Relaxed point defects in FeCu3Ta2Cs6Se4S8 (Fddd)

Each is one defect in a periodic cell, named by the atoms that it adds and removes. Nearby atoms may have rearranged, and its site needn't be the most stable one. Unless it was free, the lattice is the bulk crystal's, which may come from another functional.

One Cu vacancy (Cs12Cu5Fe2S16Se8Ta4, net moment 5.1 μB), relaxed in r2SCAN:
47
Lattice="-8.4882 7.166 0 0 -7.166 -12.4513 -16.9765 -14.332 -24.9027" pbc="T T T"
Cs -21.814 -15.994 -36.036
Se -24.715 -13.84 -35.561
S -19.156 -18.409 -35.541
Fe -14.926 -19.707 -34.241
Se -22.09 -13.718 -32.953
Se -16.227 -18.407 -32.922
Cs -19.131 -16.009 -32.612
Cs -17.622 -12.585 -29.883
S -14.782 -14.848 -29.326
S -20.537 -10.294 -29.269
Cu -16.257 -16.124 -28.015
Ta -13.408 -16.124 -28.015
S -12.049 -14.787 -26.762
S -17.642 -10.266 -26.734
Cs -14.869 -12.544 -26.294
Cs -16.282 -8.945 -23.591
Se -13.602 -11.363 -23.078
S -18.911 -6.668 -23.136
Ta -9.149 -12.541 -21.79
S -16.254 -6.716 -20.529
S -10.423 -11.247 -20.443
Cs -13.326 -9.087 -19.995
Cs -12.043 -5.337 -17.381
S -9.154 -7.649 -16.845
S -14.905 -3.092 -16.848
Cu -10.601 -8.958 -15.564
Ta -7.794 -8.958 -15.564
Cu -4.948 -8.958 -15.564
S -6.417 -7.657 -14.28
Se -11.95 -3.067 -14.212
Cs -9.134 -5.33 -13.696
Cs -10.642 -1.907 -10.968
S -7.766 -4.033 -10.6
S -13.384 0.47 -10.616
Cu -6.341 -5.375 -9.338
Ta -3.547 -5.375 -9.338
Cu -0.727 -5.375 -9.338
S -4.895 -4.053 -8.061
S -10.668 0.494 -8.039
Cs -7.793 -1.805 -7.537
Cs -6.381 1.795 -4.834
Se -3.461 -0.516 -4.465
Se -9.26 4.153 -4.514
Fe -2.117 -1.792 -3.113
S -6.294 4.099 -1.803
Se -0.772 -0.57 -1.712
Cs -3.555 1.754 -1.296
